Relaxed structures from a DFT study of gaseous Hf(SH)2; name: bis(sulfanyl)hafnium

They can include metastable forms and fragments. An ion may have rearranged or come apart. Learned potentials proposed many of the starting structures.

The neutral form of Hf(SH)2 (2 H, 1 Hf and 2 S atoms, singlet), relaxed in ωB97X-D3(BJ):
5
pbc="F F F"
Hf 0.005 0.023 -0.015
S 2.368 0.028 -0.282
H 2.181 -1.208 0.263
S -2.065 1.167 -0.255
H -2.49 -0.01 0.289

The cation of Hf(SH)2 (2 H, 1 Hf and 2 S atoms, charge +1, doublet), relaxed in ωB97X-D3(BJ):
5
pbc="F F F"
Hf -0.091 -0.152 0.982
S 1.612 -0.14 -0.608
H 2.253 -1.106 0.09
S -1.68 1.267 0.079
H -2.095 0.13 -0.543

The anion of Hf(SH)2 (2 H, 1 Hf and 2 S atoms, charge -1, doublet), relaxed in ωB97X-D3(BJ):
5
pbc="F F F"
Hf 0.062 0.233 -0.113
S 2.483 -0.059 -0.269
H 1.992 -1.205 0.31
S -2.206 1.135 -0.253
H -2.331 -0.104 0.326
